Relaxed surfaces of SrTaO3 (Pm-3m)

Miller indices refer to the conventional cell with roughly a = 4.1 Å. A slab's termination, or an adsorbate's site, needn't be the most stable one. Unless it was free, the lattice is the bulk crystal's, which may come from another functional.

A (210) slab with O added as an adsorbate (O49Sr16Ta16), relaxed in RPBE with the first 46 atoms held:
81
Lattice="8.1846 0 0 0 18.3014 0 0 0 22.7206" pbc="T T F"
O 2.046 9.279 6.344
O 6.138 9.279 6.344
O 2.046 16.233 6.588
O 6.138 16.233 6.588
Ta 2.046 11.164 6.75
Ta 6.138 11.164 6.75
O 0 11.402 6.675
O 4.092 11.402 6.675
Sr 0 14.859 7.286
Sr 4.092 14.859 7.286
O 2.046 0.89 7.574
O 6.138 0.89 7.574
Sr 0 5.568 7.62
Sr 4.092 5.568 7.62
Ta 2.046 8.49 8.126
Ta 6.138 8.49 8.126
Ta 2.046 17.423 8.052
Ta 6.138 17.423 8.052
O 2.046 12.686 8.157
O 6.138 12.686 8.157
O 2.046 3.856 8.318
O 6.138 3.856 8.318
O 0 8.327 8.253
O 4.092 8.327 8.253
O 0 17.278 8.395
O 4.092 17.278 8.395
Sr 0 1.83 9.195
Sr 4.092 1.83 9.195
O 2.046 6.406 9.195
O 6.138 6.406 9.195
Sr 0 10.981 9.195
Sr 4.092 10.981 9.195
O 2.046 15.556 9.195
O 6.138 15.556 9.195
O 2.046 0 10.11
O 6.138 0 10.11
O 0 4.575 10.11
Ta 2.046 4.575 10.11
O 4.092 4.575 10.11
Ta 6.138 4.575 10.11
O 2.046 9.151 10.11
O 6.138 9.151 10.11
O 0 13.726 10.11
Ta 2.046 13.726 10.11
O 4.092 13.726 10.11
Ta 6.138 13.726 10.11
O 2.047 11.819 10.785
O 6.138 11.806 10.792
Sr 4.103 7.518 10.869
Sr 8.175 7.517 10.868
O 2.044 2.853 11.034
O 6.14 2.833 11.126
Sr 0.144 16.446 11.085
Sr 3.956 16.444 11.09
Ta 6.139 0.743 11.799
O 4.14 1.03 11.866
O 8.137 1.025 11.868
O 0 10.104 11.86
O 4.093 10.103 11.861
O 6.138 14.324 11.91
O 2.046 14.37 11.892
Ta 2.046 10.106 12.001
Ta 6.139 10.064 12.009
Ta 2.048 0.79 12.075
O 6.139 8.158 12.627
O 2.05 17.33 12.626
O 2.046 8.221 12.666
O 6.134 17.494 12.745
Sr 4.117 12.641 12.768
Sr 8.16 12.642 12.768
Sr 0.176 3.491 13.22
Sr 3.917 3.492 13.222
Ta 6.139 6.163 13.202
O 4.099 6.254 13.17
O 8.178 6.254 13.17
Ta 2.046 6.287 13.261
O 2.046 11.331 13.429
O 6.139 11.29 13.442
O 2.046 1.813 13.627
O 6.139 4.409 13.881
O 2.046 4.71 14.235

A (210) slab with CO added as an adsorbate (CO49Sr16Ta16), relaxed in RPBE with the first 46 atoms held:
82
Lattice="8.1846 0 0 0 18.3014 0 0 0 22.7206" pbc="T T F"
O 2.046 9.279 6.344
O 6.138 9.279 6.344
O 2.046 16.233 6.588
O 6.138 16.233 6.588
Ta 2.046 11.164 6.75
Ta 6.138 11.164 6.75
O 0 11.402 6.675
O 4.092 11.402 6.675
Sr 0 14.859 7.286
Sr 4.092 14.859 7.286
O 2.046 0.89 7.574
O 6.138 0.89 7.574
Sr 0 5.568 7.62
Sr 4.092 5.568 7.62
Ta 2.046 8.49 8.126
Ta 6.138 8.49 8.126
Ta 2.046 17.423 8.052
Ta 6.138 17.423 8.052
O 2.046 12.686 8.157
O 6.138 12.686 8.157
O 2.046 3.856 8.318
O 6.138 3.856 8.318
O 0 8.327 8.253
O 4.092 8.327 8.253
O 0 17.278 8.395
O 4.092 17.278 8.395
Sr 0 1.83 9.195
Sr 4.092 1.83 9.195
O 2.046 6.406 9.195
O 6.138 6.406 9.195
Sr 0 10.981 9.195
Sr 4.092 10.981 9.195
O 2.046 15.556 9.195
O 6.138 15.556 9.195
O 2.046 0 10.11
O 6.138 0 10.11
O 0 4.575 10.11
Ta 2.046 4.575 10.11
O 4.092 4.575 10.11
Ta 6.138 4.575 10.11
O 2.046 9.151 10.11
O 6.138 9.151 10.11
O 0 13.726 10.11
Ta 2.046 13.726 10.11
O 4.092 13.726 10.11
Ta 6.138 13.726 10.11
O 2.046 11.816 10.771
O 6.139 11.793 10.76
Sr 4.097 7.532 10.872
Sr 8.18 7.53 10.871
Sr 0.177 16.572 11.06
Sr 3.921 16.57 11.064
O 2.046 2.908 11.177
O 6.14 2.905 11.162
Ta 6.14 0.724 11.831
O 4.182 1.092 11.863
O 8.097 1.087 11.861
O 0 10.129 11.851
O 4.092 10.129 11.851
O 2.046 14.348 11.895
O 6.138 14.262 11.919
Ta 2.046 10.115 12.012
Ta 6.138 10.096 12.007
Ta 2.048 0.862 12.134
O 6.139 8.206 12.644
O 2.053 17.381 12.641
O 2.046 8.246 12.668
O 6.137 17.441 12.713
Sr 4.11 12.694 12.78
Sr 8.166 12.695 12.779
Sr 0.058 3.512 13.067
Sr 4.035 3.514 13.064
Ta 6.138 6.22 13.233
Ta 2.046 6.272 13.242
O 4.097 6.293 13.176
O 8.18 6.292 13.176
O 2.045 11.344 13.429
O 6.139 11.319 13.432
O 6.139 4.477 13.918
O 2.047 4.587 14.003
C 2.03 1.543 14.078
O 2.003 1.752 15.263

A (210) slab with H added as an adsorbate (HO48Sr16Ta16), relaxed in RPBE with the first 46 atoms held:
81
Lattice="8.1846 0 0 0 18.3014 0 0 0 22.7206" pbc="T T F"
O 2.046 9.279 6.344
O 6.138 9.279 6.344
O 2.046 16.233 6.588
O 6.138 16.233 6.588
Ta 2.046 11.164 6.75
Ta 6.138 11.164 6.75
O 0 11.402 6.675
O 4.092 11.402 6.675
Sr 0 14.859 7.286
Sr 4.092 14.859 7.286
O 2.046 0.89 7.574
O 6.138 0.89 7.574
Sr 0 5.568 7.62
Sr 4.092 5.568 7.62
Ta 2.046 8.49 8.126
Ta 6.138 8.49 8.126
Ta 2.046 17.423 8.052
Ta 6.138 17.423 8.052
O 2.046 12.686 8.157
O 6.138 12.686 8.157
O 2.046 3.856 8.318
O 6.138 3.856 8.318
O 0 8.327 8.253
O 4.092 8.327 8.253
O 0 17.278 8.395
O 4.092 17.278 8.395
Sr 0 1.83 9.195
Sr 4.092 1.83 9.195
O 2.046 6.406 9.195
O 6.138 6.406 9.195
Sr 0 10.981 9.195
Sr 4.092 10.981 9.195
O 2.046 15.556 9.195
O 6.138 15.556 9.195
O 2.046 0 10.11
O 6.138 0 10.11
O 0 4.575 10.11
Ta 2.046 4.575 10.11
O 4.092 4.575 10.11
Ta 6.138 4.575 10.11
O 2.046 9.151 10.11
O 6.138 9.151 10.11
O 0 13.726 10.11
Ta 2.046 13.726 10.11
O 4.092 13.726 10.11
Ta 6.138 13.726 10.11
O 2.046 11.819 10.796
O 6.138 11.814 10.801
Sr 4.098 7.508 10.876
Sr 8.179 7.508 10.876
O 6.138 2.825 11.111
O 2.046 2.851 11.084
Sr 0.049 16.391 11.091
Sr 4.044 16.391 11.091
Ta 6.138 0.723 11.853
O 4.108 0.997 11.885
O 8.169 0.997 11.885
O 0 10.092 11.862
O 4.093 10.092 11.862
O 2.046 14.381 11.892
O 6.138 14.362 11.9
Ta 2.046 0.728 11.968
Ta 2.046 10.079 12
Ta 6.138 10.056 12.007
O 2.046 8.186 12.647
O 6.138 8.156 12.628
O 2.046 17.363 12.692
O 6.138 17.428 12.723
Sr 4.104 12.616 12.772
Sr 8.173 12.616 12.772
Sr 0.093 3.505 13.041
Sr 4 3.505 13.041
Ta 2.046 6.229 13.234
O 4.097 6.238 13.172
Ta 6.138 6.163 13.204
O 8.179 6.238 13.172
O 2.046 11.305 13.433
O 6.138 11.285 13.441
H 2.046 1.814 13.546
O 6.138 4.415 13.885
O 2.046 4.567 14.072

A (210) slab with OH added as an adsorbate (HO49Sr16Ta16), relaxed in RPBE with the first 46 atoms held:
82
Lattice="8.1846 0 0 0 18.3014 0 0 0 22.7206" pbc="T T F"
O 2.046 9.279 6.344
O 6.138 9.279 6.344
O 2.046 16.233 6.588
O 6.138 16.233 6.588
Ta 2.046 11.164 6.75
Ta 6.138 11.164 6.75
O 0 11.402 6.675
O 4.092 11.402 6.675
Sr 0 14.859 7.286
Sr 4.092 14.859 7.286
O 2.046 0.89 7.574
O 6.138 0.89 7.574
Sr 0 5.568 7.62
Sr 4.092 5.568 7.62
Ta 2.046 8.49 8.126
Ta 6.138 8.49 8.126
Ta 2.046 17.423 8.052
Ta 6.138 17.423 8.052
O 2.046 12.686 8.157
O 6.138 12.686 8.157
O 2.046 3.856 8.318
O 6.138 3.856 8.318
O 0 8.327 8.253
O 4.092 8.327 8.253
O 0 17.278 8.395
O 4.092 17.278 8.395
Sr 0 1.83 9.195
Sr 4.092 1.83 9.195
O 2.046 6.406 9.195
O 6.138 6.406 9.195
Sr 0 10.981 9.195
Sr 4.092 10.981 9.195
O 2.046 15.556 9.195
O 6.138 15.556 9.195
O 2.046 0 10.11
O 6.138 0 10.11
O 0 4.575 10.11
Ta 2.046 4.575 10.11
O 4.092 4.575 10.11
Ta 6.138 4.575 10.11
O 2.046 9.151 10.11
O 6.138 9.151 10.11
O 0 13.726 10.11
Ta 2.046 13.726 10.11
O 4.092 13.726 10.11
Ta 6.138 13.726 10.11
O 2.05 11.815 10.788
O 6.142 11.817 10.799
Sr 0.001 7.517 10.866
Sr 4.106 7.518 10.864
O 2.053 2.849 11.119
O 6.155 2.825 11.068
Sr 0.116 16.388 11.078
Sr 4.18 16.402 11.094
O 4.118 0.963 11.819
Ta 2.149 0.713 11.933
Ta 6.24 0.716 11.88
O 0.008 0.987 11.881
O 0.004 10.104 11.861
O 4.097 10.103 11.861
O 2.019 14.353 11.9
O 6.121 14.368 11.898
Ta 2.051 10.089 12.001
Ta 6.144 10.07 12.009
O 6.151 8.176 12.635
O 2.099 17.33 12.632
O 2.057 8.205 12.653
O 6.156 17.408 12.725
Sr 4.104 12.625 12.761
Sr 8.182 12.623 12.763
Sr 0.114 3.503 13.135
Sr 4.054 3.475 13.13
Ta 2.064 6.245 13.228
Ta 6.152 6.187 13.202
O 0.012 6.253 13.155
O 4.116 6.256 13.152
O 2.05 11.315 13.433
O 6.141 11.297 13.441
O 2.079 1.743 13.759
O 6.162 4.47 13.946
O 2.073 4.629 14.132
H 2.062 1.157 14.53

A (210) slab with OH added as an adsorbate (HO49Sr16Ta16), relaxed in RPBE with the first 46 atoms held:
82
Lattice="8.1846 0 0 0 18.3014 0 0 0 22.7206" pbc="T T F"
O 2.046 9.279 6.344
O 6.138 9.279 6.344
O 2.046 16.233 6.588
O 6.138 16.233 6.588
Ta 2.046 11.164 6.75
Ta 6.138 11.164 6.75
O 0 11.402 6.675
O 4.092 11.402 6.675
Sr 0 14.859 7.286
Sr 4.092 14.859 7.286
O 2.046 0.89 7.574
O 6.138 0.89 7.574
Sr 0 5.568 7.62
Sr 4.092 5.568 7.62
Ta 2.046 8.49 8.126
Ta 6.138 8.49 8.126
Ta 2.046 17.423 8.052
Ta 6.138 17.423 8.052
O 2.046 12.686 8.157
O 6.138 12.686 8.157
O 2.046 3.856 8.318
O 6.138 3.856 8.318
O 0 8.327 8.253
O 4.092 8.327 8.253
O 0 17.278 8.395
O 4.092 17.278 8.395
Sr 0 1.83 9.195
Sr 4.092 1.83 9.195
O 2.046 6.406 9.195
O 6.138 6.406 9.195
Sr 0 10.981 9.195
Sr 4.092 10.981 9.195
O 2.046 15.556 9.195
O 6.138 15.556 9.195
O 2.046 0 10.11
O 6.138 0 10.11
O 0 4.575 10.11
Ta 2.046 4.575 10.11
O 4.092 4.575 10.11
Ta 6.138 4.575 10.11
O 2.046 9.151 10.11
O 6.138 9.151 10.11
O 0 13.726 10.11
Ta 2.046 13.726 10.11
O 4.092 13.726 10.11
Ta 6.138 13.726 10.11
O 2.046 11.81 10.789
O 6.139 11.808 10.795
Sr 4.101 7.511 10.862
Sr 8.175 7.511 10.862
O 2.047 2.773 11.025
Sr 0.043 16.476 10.987
Sr 4.044 16.477 10.984
O 6.138 2.823 11.069
O 4.117 0.985 11.84
O 8.16 0.987 11.838
Ta 6.136 0.747 11.866
O -0.001 10.088 11.863
O 4.093 10.088 11.862
O 2.047 14.344 11.903
O 6.139 14.339 11.901
Ta 2.044 0.976 11.952
Ta 2.046 10.083 12.002
Ta 6.138 10.067 12.009
O 2.045 8.177 12.646
O 6.138 8.155 12.635
O 2.044 17.278 12.6
Sr 4.102 12.631 12.739
Sr 8.174 12.63 12.74
O 6.142 17.454 12.744
Ta 2.045 6.229 13.221
O 4.096 6.223 13.153
Ta 6.138 6.183 13.207
O 8.179 6.223 13.152
Sr 0.076 3.455 13.364
Sr 4.014 3.456 13.365
O 2.046 11.309 13.431
O 6.138 11.293 13.438
O 2.046 1.716 13.644
H 2.045 17.189 13.565
O 6.137 4.492 14.03
O 2.045 4.654 14.214

A (210) slab with Cl added as an adsorbate (ClO48Sr16Ta16), relaxed in RPBE with the first 46 atoms held:
81
Lattice="8.1846 0 0 0 18.3014 0 0 0 22.7206" pbc="T T F"
O 2.046 9.279 6.344
O 6.138 9.279 6.344
O 2.046 16.233 6.588
O 6.138 16.233 6.588
Ta 2.046 11.164 6.75
Ta 6.138 11.164 6.75
O 0 11.402 6.675
O 4.092 11.402 6.675
Sr 0 14.859 7.286
Sr 4.092 14.859 7.286
O 2.046 0.89 7.574
O 6.138 0.89 7.574
Sr 0 5.568 7.62
Sr 4.092 5.568 7.62
Ta 2.046 8.49 8.126
Ta 6.138 8.49 8.126
Ta 2.046 17.423 8.052
Ta 6.138 17.423 8.052
O 2.046 12.686 8.157
O 6.138 12.686 8.157
O 2.046 3.856 8.318
O 6.138 3.856 8.318
O 0 8.327 8.253
O 4.092 8.327 8.253
O 0 17.278 8.395
O 4.092 17.278 8.395
Sr 0 1.83 9.195
Sr 4.092 1.83 9.195
O 2.046 6.406 9.195
O 6.138 6.406 9.195
Sr 0 10.981 9.195
Sr 4.092 10.981 9.195
O 2.046 15.556 9.195
O 6.138 15.556 9.195
O 2.046 0 10.11
O 6.138 0 10.11
O 0 4.575 10.11
Ta 2.046 4.575 10.11
O 4.092 4.575 10.11
Ta 6.138 4.575 10.11
O 2.046 9.151 10.11
O 6.138 9.151 10.11
O 0 13.726 10.11
Ta 2.046 13.726 10.11
O 4.092 13.726 10.11
Ta 6.138 13.726 10.11
O 2.046 11.812 10.777
O 6.139 11.82 10.8
Sr 4.1 7.52 10.866
Sr 8.179 7.52 10.866
O 6.141 2.83 11.13
Sr 0.035 16.374 11.086
Sr 4.086 16.371 11.101
O 2.047 2.868 11.163
Ta 6.147 0.73 11.847
Ta 2.056 0.676 11.94
O 4.098 0.987 11.856
O 8.181 0.985 11.862
O 4.094 10.114 11.86
O 8.184 10.113 11.86
O 2.044 14.333 11.904
O 6.134 14.375 11.897
Ta 2.047 10.103 11.995
Ta 6.14 10.078 12.008
O 2.054 17.26 12.546
O 6.14 8.181 12.632
O 2.047 8.224 12.652
O 6.135 17.436 12.719
Sr 4.1 12.629 12.782
Sr 8.179 12.632 12.781
Sr 0.085 3.546 13.097
Sr 4.014 3.543 13.092
Ta 6.14 6.201 13.207
Ta 2.048 6.274 13.229
O 4.101 6.272 13.168
O 8.178 6.271 13.167
O 2.046 11.327 13.431
O 6.139 11.301 13.443
O 6.14 4.458 13.906
O 2.049 4.631 14.082
Cl 2.05 1.534 14.342
